Relaxed structures from a DFT study of the reaction MoOCl4* → MoOCl3* + Cl* on Mo(110) precovered with 3.6 C2H5 per nm²

They can include metastable forms and reference structures, such as a clean host or a free molecule. Learned potentials proposed many of the starting structures, and made any amorphous part.

A slab (C8H20Mo64), relaxed in rev-vdW-DF2 with the first 32 atoms held:
92
Lattice="10.9074 0 0 -3.6358 10.2836 0 0 0 25" pbc="T T F"
Mo 0 0 6
Mo 2.727 0 6
Mo 5.454 0 6
Mo 8.181 0 6
Mo -0.909 2.571 6
Mo 1.818 2.571 6
Mo 4.545 2.571 6
Mo 7.272 2.571 6
Mo -1.818 5.142 6
Mo 0.909 5.142 6
Mo 3.636 5.142 6
Mo 6.363 5.142 6
Mo -2.727 7.713 6
Mo 0 7.713 6
Mo 2.727 7.713 6
Mo 5.454 7.713 6
Mo 0.909 1.285 8.226
Mo 3.636 1.285 8.226
Mo 6.363 1.285 8.226
Mo 9.089 1.285 8.226
Mo 0 3.856 8.226
Mo 2.727 3.856 8.226
Mo 5.454 3.856 8.226
Mo 8.181 3.856 8.226
Mo -0.909 6.427 8.226
Mo 1.818 6.427 8.226
Mo 4.545 6.427 8.226
Mo 7.272 6.427 8.226
Mo -1.818 8.998 8.226
Mo 0.909 8.998 8.226
Mo 3.636 8.998 8.226
Mo 6.363 8.998 8.226
Mo 4.554 2.576 10.446
Mo 6.379 5.147 10.445
Mo 8.18 7.706 10.45
Mo -0.912 10.262 10.432
Mo -0.905 2.571 10.466
Mo 1.823 2.577 10.464
Mo 7.282 2.593 10.451
Mo -1.807 5.136 10.49
Mo 0.913 5.142 10.477
Mo 3.633 5.151 10.482
Mo 0.006 7.702 10.478
Mo 2.727 7.719 10.478
Mo 5.448 7.714 10.464
Mo 1.815 10.281 10.461
Mo 4.537 10.27 10.454
Mo 7.264 10.282 10.458
Mo 0.957 1.248 12.587
Mo 6.386 1.232 12.58
Mo 9.132 1.303 12.61
Mo 3.597 1.355 12.618
Mo 5.454 3.793 12.625
Mo 4.555 6.411 12.57
Mo 7.287 6.427 12.599
Mo -0.957 6.499 12.62
Mo -1.783 9.014 12.618
Mo 6.397 9.017 12.572
Mo 0.9 9.084 12.614
Mo 0.022 3.792 12.665
Mo 2.741 3.845 12.659
Mo 8.157 3.84 12.651
Mo 1.826 6.389 12.704
Mo 3.654 8.996 12.697
C 9.24 2.901 14.439
C 3.938 2.998 14.413
C 0.281 5.829 14.434
C 2.481 9.907 14.404
H 6.108 0.734 14.643
H 9.227 1.765 14.614
H 3.948 1.857 14.577
H -0.57 3.093 14.649
H 5.046 3.254 14.582
H 4.314 8.595 14.637
H -0.717 6.31 14.706
H 2.376 6.696 14.677
H 1.45 9.566 14.713
H 0.201 4.792 14.813
C 1.376 6.543 15.221
C 3.56 9.229 15.24
H 1.048 7.545 15.528
H 7.406 3.147 15.609
H 2.144 3.407 15.613
C 8.453 3.485 15.63
H 8.44 4.586 15.601
C 3.236 3.546 15.672
H 3.449 4.617 15.779
H 4.201 9.957 15.755
H 3.152 8.509 15.964
H 1.686 5.966 16.106
H 3.589 3.034 16.585
H 8.894 3.175 16.595
